Relaxed structures: Cmmm Ta5B6(010) on P-4m2 CdZnTe2(001) [zincblende (100)]

4 cells of Ta5B6(010) on 2 of CdZnTe2(001), with [001] along [110]; the film is strained by −0.2% and −4.5% in the plane and +1.5% along its normal. The learned potential PET-MAD placed the film on the substrate, for up to three pairs of terminations. DFT then relaxed up to 6 Å on each side of the interface, with the rest of the substrate held and the rest of the film rigid, and the same atoms of each slab alone.

The interface (48 B, 8 Cd, 40 Ta, 16 Te and 8 Zn atoms), relaxed in r2SCAN+rVV10:
120
Lattice="4.4305 4.4305 0 -4.4305 4.4305 0 0 0 60.48" pbc="T T F"
Zn 2.218 2.222 6.69
Te -2.206 4.206 6.691
Te 2.222 4.668 6.694
Cd -4.42 4.427 8.472
Cd 0.008 4.429 8.475
Te 0.008 2.212 10.216
Te -0.007 6.645 10.218
Zn -2.215 2.215 11.667
Zn 2.215 2.215 11.667
Te -2.215 4.431 13.13
Te 2.215 4.431 13.13
Cd 0 0 14.857
Cd 0 4.431 14.857
Te 0 2.215 16.585
Te 0 6.646 16.585
Zn -2.215 2.215 18.047
Zn 2.215 2.215 18.047
Te -2.215 4.431 19.51
Te 2.215 4.431 19.51
Cd 0 0 21.238
Cd 0 4.431 21.238
Te 0 2.215 22.965
Te 0 6.646 22.965
Zn -2.215 2.215 24.428
Zn 2.215 2.215 24.428
Te -2.215 4.425 25.882
Te 2.214 4.436 25.882
Cd 0.001 4.431 27.605
Cd 0.001 8.859 27.601
Te 0.181 2.214 29.296
Te -0.216 6.647 29.295
Zn 2.198 6.647 30.214
Ta -0.007 2.217 32.181
B 2.198 2.218 32.215
B -0.018 4.433 32.192
B 4.413 4.433 32.19
Ta -0.027 6.649 32.18
B 2.198 6.649 32.27
Ta 2.199 4.415 32.711
Ta -2.233 4.452 32.711
Ta -0.018 4.434 34.547
Ta 4.413 4.434 34.549
Ta 2.197 6.649 34.541
Ta 2.197 2.218 34.559
B -0.019 2.219 35.341
B -2.234 4.431 35.25
B 2.198 4.436 35.25
B -0.017 6.649 35.342
B -1.119 3.319 36.346
B 1.083 5.548 36.346
B 1.082 1.117 36.35
B 3.313 3.32 36.351
Ta 1.091 3.329 37.115
Ta -1.127 5.539 37.115
Ta 3.303 5.541 37.113
Ta 1.092 7.757 37.113
Ta 1.09 1.111 38.942
Ta -1.125 3.326 38.942
Ta 3.305 3.326 38.942
Ta 1.09 5.541 38.942
B 1.091 3.325 39.689
B -1.125 5.541 39.689
B 3.306 5.541 39.689
B 1.091 7.756 39.689
B 2.199 2.219 40.663
B -0.017 4.434 40.663
B 4.414 4.434 40.663
B 2.199 6.649 40.663
Ta -0.016 2.219 41.569
Ta -2.231 4.435 41.569
Ta 2.2 4.435 41.569
Ta -0.016 6.65 41.569
B 2.199 2.219 42.475
B -0.016 4.434 42.475
B 4.414 4.434 42.475
B 2.199 6.649 42.475
B 1.091 3.326 43.45
B -1.124 5.542 43.45
B 3.306 5.542 43.45
B 1.091 7.757 43.45
Ta 1.091 1.111 44.195
Ta -1.125 3.326 44.195
Ta 3.306 3.326 44.195
Ta 1.091 5.541 44.195
Ta 1.09 3.327 46.019
Ta -1.125 5.542 46.019
Ta 3.305 5.542 46.019
Ta 1.09 7.757 46.019
B 1.091 1.111 46.778
B -1.124 3.326 46.778
B 3.306 3.326 46.778
B 1.091 5.541 46.778
B -0.017 2.219 47.827
B -2.232 4.434 47.827
B 2.199 4.434 47.827
B -0.017 6.65 47.827
Ta 2.198 2.219 48.586
Ta -0.017 4.434 48.586
Ta 4.413 4.434 48.586
Ta 2.198 6.649 48.586
Ta -0.019 2.217 50.408
Ta -2.235 4.433 50.408
Ta 2.196 4.433 50.408
Ta -0.019 6.648 50.408
B 2.196 2.218 51.157
B -0.019 4.433 51.157
B 4.412 4.433 51.157
B 2.196 6.648 51.157
B 1.088 3.325 52.116
B -1.127 5.54 52.116
B 3.304 5.54 52.116
B 1.088 7.756 52.116
Ta 1.089 1.11 53.083
Ta -1.126 3.326 53.083
Ta 3.304 3.326 53.083
Ta 1.089 5.541 53.083
B 1.09 3.328 53.845
B -1.125 5.543 53.845
B 3.305 5.543 53.845
B 1.09 7.759 53.845

The strained slab of Cmmm Ta5B6(010) alone (48 B and 40 Ta atoms), relaxed in r2SCAN+rVV10:
88
Lattice="4.4305 4.4305 0 -4.4305 4.4305 0 0 0 34.56" pbc="T T F"
B 2.198 2.221 6.408
B -0.017 4.436 6.408
B 4.413 4.436 6.407
B 2.198 6.651 6.408
Ta -0.018 2.221 6.856
Ta -2.233 4.436 6.857
Ta 2.198 4.436 6.856
Ta -0.017 6.651 6.857
Ta 2.197 2.221 8.783
Ta -0.018 4.436 8.783
Ta 4.412 4.436 8.783
Ta 2.197 6.651 8.783
B -0.018 2.221 9.482
B -2.233 4.436 9.481
B 2.197 4.436 9.482
B -0.018 6.651 9.482
B 1.09 1.113 10.576
B -1.126 3.328 10.576
B 3.305 3.329 10.576
B 1.09 5.544 10.576
Ta 1.089 3.329 11.326
Ta -1.126 5.544 11.326
Ta 3.305 5.544 11.326
Ta 1.089 7.759 11.326
Ta 1.09 1.113 13.155
Ta -1.126 3.329 13.155
Ta 3.305 3.329 13.155
Ta 1.09 5.544 13.155
B 1.091 3.328 13.901
B -1.125 5.543 13.901
B 3.306 5.543 13.901
B 1.091 7.758 13.901
B 2.198 2.221 14.875
B -0.017 4.436 14.875
B 4.413 4.436 14.875
B 2.198 6.652 14.875
Ta -0.016 2.222 15.781
Ta -2.231 4.437 15.781
Ta 2.199 4.437 15.781
Ta -0.016 6.652 15.781
B 2.199 2.221 16.687
B -0.016 4.437 16.687
B 4.414 4.437 16.687
B 2.199 6.652 16.687
B 1.09 3.329 17.662
B -1.125 5.544 17.662
B 3.306 5.544 17.662
B 1.09 7.76 17.662
Ta 1.09 1.113 18.408
Ta -1.125 3.328 18.408
Ta 3.306 3.328 18.408
Ta 1.09 5.544 18.408
Ta 1.09 3.329 20.231
Ta -1.126 5.544 20.231
Ta 3.305 5.544 20.231
Ta 1.09 7.76 20.231
B 1.091 1.113 20.991
B -1.125 3.328 20.991
B 3.306 3.328 20.991
B 1.091 5.544 20.991
B -0.017 2.222 22.039
B -2.232 4.437 22.039
B 2.198 4.437 22.039
B -0.017 6.652 22.039
Ta 2.198 2.221 22.799
Ta -0.017 4.436 22.799
Ta 4.413 4.436 22.799
Ta 2.198 6.652 22.799
Ta -0.02 2.22 24.621
Ta -2.235 4.435 24.621
Ta 2.196 4.435 24.621
Ta -0.02 6.65 24.621
B 2.196 2.22 25.37
B -0.019 4.436 25.37
B 4.411 4.436 25.37
B 2.196 6.651 25.37
B 1.088 3.328 26.328
B -1.127 5.543 26.328
B 3.303 5.543 26.328
B 1.088 7.758 26.328
Ta 1.089 1.113 27.295
Ta -1.127 3.328 27.295
Ta 3.304 3.328 27.295
Ta 1.089 5.543 27.295
B 1.089 3.331 28.057
B -1.126 5.546 28.057
B 3.305 5.546 28.057
B 1.089 7.761 28.057

The interface (48 B, 8 Cd, 40 Ta, 16 Te and 8 Zn atoms), relaxed in r2SCAN+rVV10:
120
Lattice="4.4305 4.4305 0 -4.4305 4.4305 0 0 0 60.48" pbc="T T F"
Zn 2.218 2.222 6.848
Te -2.206 4.206 6.85
Te 2.222 4.668 6.853
Cd -4.42 4.427 8.631
Cd 0.008 4.429 8.634
Te 0.008 2.212 10.375
Te -0.007 6.645 10.376
Zn -2.215 2.215 11.826
Zn 2.215 2.215 11.826
Te -2.215 4.431 13.288
Te 2.215 4.431 13.288
Cd 0 0 15.016
Cd 0 4.431 15.016
Te 0 2.215 16.743
Te 0 6.646 16.743
Zn -2.215 2.215 18.206
Zn 2.215 2.215 18.206
Te -2.215 4.431 19.669
Te 2.215 4.431 19.669
Cd 0 0 21.397
Cd 0 4.431 21.397
Te 0 2.215 23.124
Te 0 6.646 23.124
Zn -2.215 2.215 24.587
Zn 2.215 2.215 24.587
Te -2.221 4.426 26.042
Te 2.21 4.436 26.041
Cd -0.003 4.437 27.763
Cd 4.428 4.429 27.763
Te 0.134 2.218 29.458
Te -0.263 6.649 29.455
Zn 2.151 6.65 30.378
Ta -0.052 2.221 32.334
Ta -0.075 6.651 32.335
B 2.152 2.221 32.384
B -0.065 4.436 32.362
B 4.366 4.436 32.361
B 2.151 6.652 32.432
Ta 2.151 4.417 32.875
Ta -2.28 4.456 32.875
Ta 2.15 2.221 34.722
Ta -0.066 4.436 34.709
Ta 4.365 4.437 34.712
Ta 2.149 6.652 34.704
B -2.281 4.435 35.409
B 2.149 4.439 35.408
B -0.067 2.222 35.48
B -0.065 6.652 35.48
B 1.04 1.113 36.435
B -1.173 3.329 36.431
B 3.258 3.33 36.435
B 1.041 5.545 36.431
Ta 1.046 3.334 37.349
Ta -1.178 5.539 37.349
Ta 3.251 5.54 37.348
Ta 1.046 7.764 37.348
B 1.041 1.114 38.249
B -1.174 3.329 38.249
B 3.257 3.329 38.249
B 1.041 5.545 38.249
B -0.067 2.222 39.224
B -2.282 4.437 39.224
B 2.148 4.437 39.224
B -0.067 6.652 39.224
Ta 2.148 2.221 39.97
Ta -0.067 4.436 39.97
Ta 4.364 4.436 39.97
Ta 2.148 6.652 39.97
Ta -0.068 2.222 41.793
Ta -2.283 4.437 41.793
Ta 2.147 4.437 41.793
Ta -0.068 6.652 41.793
B 2.148 2.221 42.553
B -0.067 4.436 42.553
B 4.364 4.436 42.553
B 2.148 6.652 42.553
B 1.041 3.33 43.602
B -1.175 5.545 43.602
B 3.256 5.545 43.602
B 1.041 7.76 43.602
Ta 1.04 1.114 44.361
Ta -1.175 3.329 44.361
Ta 3.256 3.329 44.361
Ta 1.04 5.544 44.361
Ta 1.04 3.329 46.184
Ta -1.176 5.544 46.184
Ta 3.255 5.544 46.184
Ta 1.04 7.76 46.184
B 1.041 1.113 46.931
B -1.175 3.328 46.931
B 3.256 3.328 46.931
B 1.041 5.544 46.931
B -0.067 2.221 47.904
B -2.282 4.437 47.904
B 2.148 4.437 47.904
B -0.067 6.652 47.904
Ta 2.149 2.223 48.81
Ta -0.066 4.438 48.81
Ta 4.365 4.438 48.81
Ta 2.149 6.653 48.81
B -0.066 2.221 49.693
B -2.282 4.437 49.693
B 2.149 4.437 49.693
B -0.066 6.652 49.693
B 1.041 1.114 50.706
B -1.174 3.329 50.706
B 3.257 3.329 50.706
B 1.041 5.545 50.706
Ta 1.042 3.328 51.393
Ta -1.173 5.544 51.393
Ta 3.257 5.544 51.393
Ta 1.042 7.759 51.393
Ta 1.045 1.113 53.286
Ta -1.171 3.328 53.286
Ta 3.26 3.328 53.286
Ta 1.044 5.543 53.286
B 1.045 3.328 53.707
B -1.17 5.543 53.707
B 3.26 5.543 53.707
B 1.045 7.758 53.707

The strained slab of Cmmm Ta5B6(010) alone (48 B and 40 Ta atoms), relaxed in r2SCAN+rVV10:
88
Lattice="4.4305 4.4305 0 -4.4305 4.4305 0 0 0 34.56" pbc="T T F"
B 2.139 2.225 6.562
B -0.076 4.44 6.562
B 4.354 4.44 6.562
B 2.139 6.655 6.562
Ta -0.076 2.225 6.989
Ta -2.292 4.44 6.989
Ta 2.139 4.44 6.989
Ta -0.076 6.655 6.989
Ta 2.139 2.225 8.932
Ta -0.077 4.44 8.932
Ta 4.354 4.44 8.932
Ta 2.139 6.655 8.932
B -0.076 2.225 9.617
B -2.292 4.44 9.617
B 2.139 4.44 9.617
B -0.077 6.655 9.617
B 1.031 1.117 10.635
B -1.184 3.333 10.635
B 3.246 3.333 10.635
B 1.031 5.548 10.635
Ta 1.031 3.333 11.548
Ta -1.184 5.548 11.548
Ta 3.246 5.548 11.548
Ta 1.031 7.763 11.548
B 1.031 1.117 12.448
B -1.184 3.333 12.448
B 3.246 3.333 12.448
B 1.031 5.548 12.448
B -0.077 2.225 13.422
B -2.292 4.44 13.422
B 2.138 4.44 13.422
B -0.077 6.656 13.422
Ta 2.138 2.224 14.168
Ta -0.077 4.44 14.168
Ta 4.353 4.44 14.168
Ta 2.138 6.655 14.168
Ta -0.078 2.225 15.991
Ta -2.293 4.441 15.991
Ta 2.137 4.441 15.991
Ta -0.078 6.656 15.991
B 2.138 2.224 16.751
B -0.077 4.44 16.751
B 4.354 4.44 16.751
B 2.138 6.655 16.751
B 1.031 3.333 17.8
B -1.185 5.548 17.8
B 3.246 5.548 17.8
B 1.031 7.764 17.8
Ta 1.03 1.117 18.559
Ta -1.185 3.333 18.559
Ta 3.245 3.333 18.559
Ta 1.03 5.548 18.559
Ta 1.029 3.332 20.383
Ta -1.186 5.548 20.383
Ta 3.245 5.548 20.383
Ta 1.03 7.763 20.383
B 1.03 1.117 21.129
B -1.185 3.332 21.129
B 3.246 3.332 21.129
B 1.031 5.547 21.129
B -0.077 2.225 22.103
B -2.292 4.44 22.103
B 2.138 4.44 22.103
B -0.077 6.655 22.103
Ta 2.139 2.226 23.009
Ta -0.076 4.441 23.009
Ta 4.354 4.441 23.009
Ta 2.139 6.656 23.009
B -0.076 2.225 23.891
B -2.292 4.44 23.891
B 2.139 4.44 23.891
B -0.077 6.655 23.891
B 1.031 1.118 24.904
B -1.184 3.333 24.904
B 3.246 3.333 24.904
B 1.031 5.548 24.904
Ta 1.032 3.332 25.592
Ta -1.183 5.547 25.592
Ta 3.247 5.547 25.592
Ta 1.032 7.762 25.592
Ta 1.034 1.116 27.485
Ta -1.181 3.331 27.485
Ta 3.25 3.331 27.485
Ta 1.034 5.546 27.485
B 1.035 3.331 27.905
B -1.18 5.546 27.905
B 3.25 5.546 27.905
B 1.035 7.762 27.905

The interface (48 B, 8 Cd, 40 Ta, 16 Te and 8 Zn atoms), relaxed in r2SCAN+rVV10:
120
Lattice="4.4305 4.4305 0 -4.4305 4.4305 0 0 0 60.48" pbc="T T F"
Zn 2.218 2.222 7.128
Te -2.206 4.206 7.129
Te 2.222 4.668 7.132
Cd -4.42 4.427 8.911
Cd 0.008 4.429 8.914
Te 0.008 2.212 10.654
Te -0.007 6.645 10.656
Zn -2.215 2.215 12.105
Zn 2.215 2.215 12.105
Te -2.215 4.431 13.568
Te 2.215 4.431 13.568
Cd 0 0 15.295
Cd 0 4.431 15.295
Te 0 2.215 17.023
Te 0 6.646 17.023
Zn -2.215 2.215 18.486
Zn 2.215 2.215 18.486
Te -2.215 4.431 19.948
Te 2.215 4.431 19.948
Cd 0 0 21.676
Cd 0 4.431 21.676
Te 0 2.215 23.403
Te 0 6.646 23.403
Zn -2.215 2.215 24.866
Zn 2.215 2.215 24.866
Te -2.054 4.428 26.315
Te 2.355 4.434 26.339
Cd -4.225 4.339 28.06
Cd 0.235 4.416 28.132
Te -0.454 2.161 29.653
Te -0.719 6.569 29.694
Zn -2.787 3.405 30.275
B 0.355 6.645 31.744
B 0.346 2.242 31.758
B -1.874 4.47 31.812
B 2.533 4.451 31.867
Ta -1.894 2.197 32.629
Ta 0.331 4.441 32.642
Ta -4.126 4.459 32.643
Ta -1.893 6.69 32.584
B 0.313 2.236 33.504
B -1.911 4.447 33.516
B 0.309 6.657 33.5
B 2.529 4.444 33.572
B -0.797 3.34 34.49
B -3.011 5.562 34.483
B 1.416 5.553 34.508
B -0.8 7.767 34.5
Ta -0.8 5.556 35.244
Ta -0.796 1.129 35.262
Ta -3.015 3.341 35.255
Ta 1.413 3.34 35.268
Ta -0.8 3.342 37.082
Ta -3.015 5.557 37.082
Ta 1.416 5.557 37.082
Ta -0.8 7.772 37.082
B -0.798 1.126 37.842
B -3.014 3.341 37.842
B 1.417 3.341 37.842
B -0.798 5.556 37.842
B -1.906 2.235 38.89
B -4.121 4.45 38.89
B 0.309 4.45 38.89
B -1.906 6.665 38.89
Ta 0.309 2.234 39.65
Ta -1.906 4.449 39.65
Ta 2.524 4.449 39.65
Ta 0.309 6.665 39.65
Ta -1.907 2.234 41.473
Ta -4.122 4.449 41.473
Ta 0.308 4.449 41.473
Ta -1.907 6.665 41.473
B 0.309 2.233 42.219
B -1.906 4.449 42.219
B 2.524 4.449 42.219
B 0.309 6.664 42.219
B -0.798 3.342 43.193
B -3.014 5.557 43.193
B 1.417 5.557 43.193
B -0.798 7.772 43.193
Ta -0.797 1.127 44.099
Ta -3.013 3.343 44.099
Ta 1.418 3.342 44.099
Ta -0.797 5.558 44.099
B -0.798 3.342 45.005
B -3.013 5.557 45.005
B 1.417 5.557 45.005
B -0.798 7.772 45.005
B 0.309 2.234 45.98
B -1.906 4.45 45.98
B 2.524 4.45 45.98
B 0.309 6.665 45.98
Ta -1.906 2.234 46.726
Ta -4.122 4.449 46.726
Ta 0.309 4.449 46.726
Ta -1.906 6.664 46.726
Ta 0.308 2.234 48.546
Ta -1.907 4.449 48.546
Ta 2.523 4.449 48.546
Ta 0.308 6.664 48.546
B -1.906 2.233 49.286
B -4.122 4.449 49.286
B 0.309 4.449 49.286
B -1.906 6.664 49.286
B -0.799 1.126 50.362
B -3.014 3.342 50.362
B 1.416 3.342 50.362
B -0.799 5.557 50.362
Ta -0.798 3.34 51.066
Ta -3.014 5.556 51.066
Ta 1.417 5.556 51.066
Ta -0.798 7.771 51.066
Ta -0.796 1.125 52.972
Ta -3.011 3.341 52.972
Ta 1.42 3.341 52.972
Ta -0.796 5.556 52.972
B -0.795 3.341 53.376
B -3.01 5.556 53.376
B 1.42 5.556 53.376
B -0.795 7.771 53.376

The strained slab of Cmmm Ta5B6(010) alone (48 B and 40 Ta atoms), relaxed in r2SCAN+rVV10:
88
Lattice="4.4305 4.4305 0 -4.4305 4.4305 0 0 0 34.56" pbc="T T F"
B 0.372 2.237 6.503
B -1.843 4.452 6.503
B 2.587 4.452 6.503
B 0.372 6.668 6.503
Ta -1.843 2.237 7.25
Ta -4.058 4.452 7.25
Ta 0.372 4.452 7.25
Ta -1.843 6.668 7.25
B 0.372 2.237 8.219
B -1.843 4.452 8.219
B 2.588 4.452 8.219
B 0.372 6.667 8.219
B -0.735 3.345 9.193
B -2.95 5.56 9.193
B 1.48 5.56 9.193
B -0.735 7.775 9.193
Ta -0.735 1.129 9.943
Ta -2.95 3.345 9.943
Ta 1.48 3.345 9.943
Ta -0.735 5.56 9.943
Ta -0.735 3.344 11.76
Ta -2.95 5.56 11.76
Ta 1.48 5.56 11.76
Ta -0.735 7.775 11.76
B -0.734 1.128 12.52
B -2.949 3.344 12.52
B 1.481 3.344 12.52
B -0.734 5.559 12.52
B -1.842 2.237 13.569
B -4.057 4.452 13.569
B 0.373 4.452 13.569
B -1.842 6.668 13.569
Ta 0.373 2.236 14.328
Ta -1.842 4.452 14.328
Ta 2.588 4.452 14.328
Ta 0.373 6.667 14.328
Ta -1.843 2.236 16.151
Ta -4.058 4.452 16.151
Ta 0.372 4.452 16.151
Ta -1.843 6.667 16.151
B 0.373 2.236 16.898
B -1.842 4.451 16.898
B 2.589 4.451 16.898
B 0.373 6.666 16.898
B -0.734 3.344 17.872
B -2.95 5.559 17.872
B 1.481 5.559 17.872
B -0.734 7.774 17.872
Ta -0.733 1.13 18.777
Ta -2.948 3.345 18.777
Ta 1.482 3.345 18.777
Ta -0.733 5.56 18.777
B -0.734 3.344 19.684
B -2.949 5.559 19.684
B 1.482 5.559 19.684
B -0.734 7.775 19.684
B 0.373 2.237 20.658
B -1.842 4.452 20.658
B 2.589 4.452 20.658
B 0.373 6.667 20.658
Ta -1.842 2.236 21.404
Ta -4.057 4.451 21.404
Ta 0.373 4.451 21.404
Ta -1.842 6.667 21.404
Ta 0.372 2.236 23.224
Ta -1.843 4.451 23.224
Ta 2.588 4.451 23.224
Ta 0.372 6.667 23.224
B -1.842 2.236 23.965
B -4.057 4.451 23.965
B 0.373 4.451 23.965
B -1.842 6.666 23.965
B -0.735 1.129 25.04
B -2.95 3.344 25.04
B 1.48 3.344 25.04
B -0.735 5.559 25.04
Ta -0.734 3.343 25.744
Ta -2.95 5.558 25.744
Ta 1.481 5.558 25.744
Ta -0.734 7.773 25.744
Ta -0.732 1.128 27.651
Ta -2.947 3.343 27.651
Ta 1.484 3.343 27.651
Ta -0.732 5.558 27.651
B -0.731 3.343 28.055
B -2.946 5.559 28.055
B 1.484 5.559 28.055
B -0.731 7.774 28.055
